Relaxed surfaces of TlGa2In2AsO10 (R-3)

Miller indices refer to the conventional cell with roughly a = 5.3 Å, c = 46.5 Å. A slab's termination, or an adsorbate's site, needn't be the most stable one. Unless it was free, the lattice is the bulk crystal's, which may come from another functional.

A (0001) slab (2 As, 4 Ga, 4 In, 20 O and 2 Tl atoms), relaxed in r2SCAN+rVV10:
32
Lattice="5.2986 0 0 -2.6493 4.5887 0 0 0 30.4616" pbc="T T F"
O 0 0 7.073
As 0 0 8.666
O 1.593 0.118 9.416
O 4.4 1.32 9.416
O 1.955 3.15 9.416
In 0 3.059 10.198
In 2.649 1.53 10.809
O 0.755 1.642 11.774
O -1.605 3.114 11.774
O 0.85 4.422 11.774
Ga 0 0 12.634
Ga 0 3.059 13.106
O -0.606 1.434 13.952
O 1.711 3.347 13.952
O -1.104 4.397 13.952
Tl 2.649 1.53 14.649
Tl 0 0 15.812
O 3.256 0.096 16.51
O 1.104 1.721 16.51
O 3.588 2.772 16.51
Ga 0 3.059 17.356
Ga 2.649 1.53 17.828
O -0.85 1.697 18.688
O 1.605 3.004 18.688
O -0.755 4.477 18.688
In 0 0 19.653
In 0 3.059 20.264
O 3.548 0.209 21.046
O 1.056 1.411 21.046
O 3.343 2.968 21.046
As 2.649 1.53 21.795
O 2.649 1.53 23.389

A (0001) slab (4 As, 8 Ga, 8 In, 40 O and 4 Tl atoms), relaxed in r2SCAN+rVV10 with the first 34 atoms held:
64
Lattice="5.2986 0 0 -2.6493 4.5887 0 0 0 45.9475" pbc="T T F"
Tl 2.649 1.53 14.692
Tl 0 0 15.77
O 3.272 0.093 16.532
O 1.094 1.709 16.532
O 3.582 2.787 16.532
Ga 0 3.059 17.415
Ga 2.649 1.53 17.835
O -0.864 1.741 18.715
O 1.573 2.97 18.715
O -0.709 4.466 18.715
In 0 0 19.501
In 0 3.059 20.444
O 3.635 0.292 20.973
O 1.085 1.295 20.973
O 3.228 3.002 20.973
As 2.649 1.53 21.638
O 0 3.059 22.686
O 2.649 1.53 23.262
As 0 3.059 24.309
O -0.579 1.587 24.975
O 1.564 3.294 24.975
O -0.985 4.297 24.975
In 2.649 1.53 25.504
In 0 0 26.447
O 3.359 0.123 27.232
O 1.076 1.619 27.232
O 3.513 2.847 27.232
Ga 0 3.059 28.112
Ga 2.649 1.53 28.533
O -0.933 1.801 29.416
O 1.556 2.88 29.416
O -0.623 4.496 29.416
Tl 0 0 30.178
Tl 0 3.059 31.256
O 0 0 7.069
As 0 0 8.662
O 1.593 0.121 9.411
O 4.398 1.319 9.411
O 1.957 3.149 9.411
In 0 3.059 10.188
In 2.649 1.53 10.811
O 0.751 1.642 11.767
O -1.603 3.117 11.767
O 0.852 4.418 11.767
Ga 0 0 12.622
Ga 0 3.059 13.1
O -0.616 1.435 13.943
O 1.715 3.338 13.943
O -1.099 4.405 13.943
O 3.748 0.184 32.005
O 0.934 1.251 32.005
O 3.265 3.154 32.005
Ga 2.649 1.53 32.848
Ga 0 0 33.326
O 1.798 0.17 34.181
O 4.252 1.471 34.181
O 1.898 2.947 34.181
In 0 3.059 35.136
In 2.649 1.53 35.76
O 0.692 1.44 36.536
O -1.748 3.269 36.536
O 1.056 4.468 36.536
As 0 0 37.285
O 0 0 38.878
